Relaxed structures: R3m MoS2(0001) on I-42d AgInSe2(103)

8 cells of MoS2(0001) on 1 of AgInSe2(103), with [1-210] along [010]; the film is strained by −0.8% and −3.6% in the plane and +1.5% along its normal. The learned potential PET-MAD placed the film on the substrate, for up to three pairs of terminations. DFT then relaxed up to 6 Å on each side of the interface, with the rest of the substrate held and the rest of the film rigid, and the same atoms of each slab alone.

The strained slab of R3m MoS2(0001) alone (32 Mo and 64 S atoms), relaxed in r2SCAN+rVV10:
96
Lattice="6.1283 0 0 -3.0641 10.9173 0 0 0 35.84" pbc="T T F"
S 0.846 0.064 7.015
S 3.91 0.064 7.015
S -0.687 2.793 7.015
S 2.379 2.793 7.014
S 0.846 5.523 7.015
S 3.91 5.522 7.015
S -0.686 8.252 7.015
S 2.378 8.252 7.015
Mo 0.845 1.874 8.589
Mo 3.909 1.874 8.589
Mo -0.687 4.604 8.589
Mo 2.377 4.604 8.589
Mo 0.845 7.333 8.589
Mo 3.909 7.333 8.589
Mo -0.687 10.063 8.589
Mo 2.377 10.062 8.588
S 0.846 0.065 10.162
S 3.91 0.066 10.162
S -0.687 2.795 10.163
S 2.377 2.795 10.162
S 0.844 5.524 10.162
S 3.91 5.524 10.163
S -0.687 8.253 10.163
S 2.378 8.254 10.162
S 2.377 1.007 13.197
S 5.441 1.007 13.197
S 0.845 3.736 13.197
S 3.909 3.736 13.197
S -0.687 6.465 13.197
S 2.377 6.465 13.197
S -2.219 9.195 13.197
S 0.845 9.195 13.197
Mo 0.845 0.088 14.774
Mo 3.909 0.088 14.774
Mo -0.687 2.817 14.774
Mo 2.377 2.817 14.774
Mo 0.845 5.546 14.774
Mo 3.909 5.546 14.774
Mo -0.687 8.276 14.774
Mo 2.377 8.276 14.774
S 2.377 1.006 16.349
S 5.441 1.006 16.349
S 0.845 3.736 16.349
S 3.909 3.736 16.349
S -0.687 6.465 16.349
S 2.377 6.465 16.349
S -2.219 9.194 16.349
S 0.845 9.194 16.349
S 0.845 1.916 19.493
S 3.909 1.916 19.493
S -0.687 4.646 19.493
S 2.377 4.646 19.493
S 0.845 7.375 19.493
S 3.909 7.375 19.493
S -0.687 10.104 19.493
S 2.377 10.104 19.493
Mo 2.377 0.998 21.069
Mo 5.441 0.998 21.069
Mo 0.845 3.727 21.069
Mo 3.909 3.727 21.069
Mo -0.687 6.456 21.069
Mo 2.377 6.456 21.069
Mo -2.219 9.186 21.069
Mo 0.845 9.186 21.069
S 0.845 1.916 22.644
S 3.909 1.916 22.644
S -0.687 4.646 22.644
S 2.377 4.646 22.644
S 0.845 7.375 22.644
S 3.909 7.375 22.644
S -0.687 10.104 22.644
S 2.377 10.104 22.644
S 0.84 0.135 25.676
S 3.904 0.135 25.676
S -0.692 2.864 25.676
S 2.372 2.864 25.676
S 0.84 5.593 25.676
S 3.904 5.593 25.676
S -0.692 8.323 25.676
S 2.372 8.323 25.676
Mo 0.839 1.944 27.25
Mo 3.903 1.944 27.25
Mo -0.693 4.673 27.25
Mo 2.371 4.673 27.25
Mo 0.839 7.402 27.25
Mo 3.903 7.402 27.25
Mo -0.693 10.132 27.25
Mo 2.371 10.132 27.25
S 0.84 0.133 28.826
S 3.904 0.133 28.826
S -0.692 2.862 28.826
S 2.372 2.862 28.826
S 0.84 5.591 28.826
S 3.904 5.591 28.826
S -0.692 8.321 28.826
S 2.372 8.321 28.826

The interface (14 Ag, 14 In, 32 Mo, 64 S and 28 Se atoms), relaxed in r2SCAN+rVV10:
152
Lattice="6.1283 0 0 -3.0641 10.9173 0 0 0 60.48" pbc="T T F"
Se 1.17 3.888 6.765
Se -1.635 10.604 7.314
Ag 2.938 5.346 7.67
Ag 2.534 2.006 7.972
In -0.465 8.928 8.696
Se -1.389 6.514 8.934
In 0.086 4.297 9.02
Se 4.656 2.224 9.515
Ag 0.423 0.203 9.661
Se 1.53 9.177 10.303
Ag 2.867 6.953 10.833
Se 1.51 4.747 11.173
In 3.135 2.746 11.549
Se 1.565 0.699 11.991
In 0 9.532 12.404
Se -1.532 7.475 12.835
Ag 0 5.363 13.23
Se 4.564 3.279 13.644
Ag 0 1.194 14.057
Se 1.532 10 14.453
In 3.064 7.943 14.883
Se 1.565 5.859 15.297
In 3.064 3.774 15.71
Se 1.532 1.718 16.141
Ag 0 10.523 16.536
Se -1.565 8.439 16.95
Ag 0 6.354 17.363
Se 4.596 4.243 17.759
In 0 2.186 18.189
Se 4.629 0.101 18.603
In 3.064 8.934 19.016
Se 1.532 6.878 19.447
Ag 3.064 4.766 19.842
Se 1.5 2.682 20.256
Ag 3.064 0.597 20.669
Se -1.532 9.403 21.065
In 0 7.346 21.495
Se 4.629 5.262 21.909
In 0 3.177 22.322
Se 4.596 1.12 22.753
Ag 3.064 9.926 23.148
Se 1.5 7.842 23.562
Ag 3.082 5.774 24.012
Se 1.552 3.644 24.366
In 3.084 1.574 24.779
Se -1.563 10.472 25.21
In 0 8.478 25.633
Se -1.349 6.214 25.986
Ag 0.244 4.15 26.628
Se 4.64 2.124 26.794
In 2.722 6.513 27.447
Ag 2.875 10.819 27.471
Se 1.379 8.648 27.827
In 2.608 2.225 28.412
Se 1.646 4.597 28.78
Se 1.827 0.006 29.07
S 1.662 1.898 31.92
S 4.72 1.881 31.901
S 0.123 4.604 31.932
S 3.199 4.604 31.932
S -1.402 7.333 31.911
S 1.663 7.334 31.915
S 0.143 10.052 31.919
S 3.185 10.052 31.91
Mo 0.131 0.954 33.477
Mo 3.189 0.954 33.482
Mo 1.661 3.692 33.509
Mo 4.724 3.686 33.505
Mo 0.13 6.419 33.496
Mo 3.194 6.418 33.498
Mo -1.401 9.149 33.487
Mo 1.663 9.141 33.507
S 1.659 1.868 35.066
S 4.726 1.863 35.061
S 0.126 4.609 35.081
S 3.195 4.608 35.082
S -1.402 7.342 35.069
S 1.662 7.331 35.077
S 0.126 10.067 35.07
S 3.199 10.069 35.067
S 1.662 0.084 38.2
S 4.726 0.084 38.2
S 0.13 2.813 38.2
S 3.194 2.813 38.2
S -1.402 5.543 38.2
S 1.662 5.543 38.2
S 0.13 8.272 38.2
S 3.194 8.272 38.2
Mo 1.662 1.895 39.776
Mo 4.726 1.895 39.776
Mo 0.13 4.624 39.776
Mo 3.194 4.624 39.776
Mo -1.402 7.353 39.776
Mo 1.662 7.353 39.776
Mo 0.13 10.082 39.776
Mo 3.194 10.082 39.776
S 1.662 0.084 41.352
S 4.727 0.084 41.352
S 0.13 2.813 41.352
S 3.194 2.813 41.352
S -1.402 5.542 41.352
S 1.662 5.542 41.352
S 0.13 8.272 41.352
S 3.195 8.272 41.352
S 0.13 0.994 44.495
S 3.194 0.994 44.495
S 1.662 3.723 44.495
S 4.726 3.723 44.495
S 0.13 6.452 44.495
S 3.194 6.452 44.495
S -1.402 9.182 44.495
S 1.662 9.182 44.495
Mo 1.662 0.075 46.072
Mo 4.726 0.075 46.072
Mo 0.13 2.804 46.072
Mo 3.194 2.804 46.072
Mo -1.402 5.534 46.072
Mo 1.662 5.534 46.072
Mo 0.13 8.263 46.072
Mo 3.194 8.263 46.072
S 0.13 0.994 47.647
S 3.194 0.994 47.647
S 1.662 3.723 47.647
S 4.727 3.723 47.647
S 0.13 6.452 47.647
S 3.194 6.452 47.647
S -1.402 9.182 47.647
S 1.662 9.182 47.647
S 1.657 1.942 50.679
S 4.721 1.942 50.679
S 0.125 4.671 50.679
S 3.189 4.671 50.679
S -1.407 7.4 50.679
S 1.657 7.4 50.679
S 0.125 10.129 50.679
S 3.189 10.129 50.679
Mo 0.124 1.021 52.253
Mo 3.188 1.021 52.253
Mo 1.656 3.75 52.253
Mo 4.721 3.75 52.253
Mo 0.124 6.48 52.253
Mo 3.188 6.48 52.253
Mo -1.408 9.209 52.253
Mo 1.656 9.209 52.253
S 1.657 1.939 53.828
S 4.721 1.939 53.828
S 0.125 4.669 53.828
S 3.189 4.669 53.828
S -1.407 7.398 53.828
S 1.657 7.398 53.828
S 0.125 10.127 53.828
S 3.189 10.127 53.828
